Relaxed crystal structures

PaSc3Os4 (P4/mmm), relaxed in r2SCAN:
{"group": "P4/mmm", "cell": {"a": 4.63, "c": 6.522}, "sites": [["Pa", "1a", 0, 0, 0], ["Sc", "1b", 0, 0, 0.5], ["Sc", "1c", 0.5, 0.5, 0], ["Sc", "1d", 0.5, 0.5, 0.5], ["Os", "4i", 0, 0.5, 0.2479]]}

PaSc3Os4 (Im-3m), relaxed in r2SCAN:
{"group": "Im-3m", "cell": {"a": 6.534}, "sites": [["Pa", "2a", 0, 0, 0], ["Sc", "6b", 0, 0.5, 0.5], ["Os", "8c", 0.25, 0.25, 0.25]]}

Sc3TaOs4 (Im-3m), relaxed in r2SCAN:
{"group": "Im-3m", "cell": {"a": 6.374}, "sites": [["Ta", "2a", 0, 0, 0], ["Sc", "6b", 0, 0.5, 0.5], ["Os", "8c", 0.25, 0.25, 0.25]]}
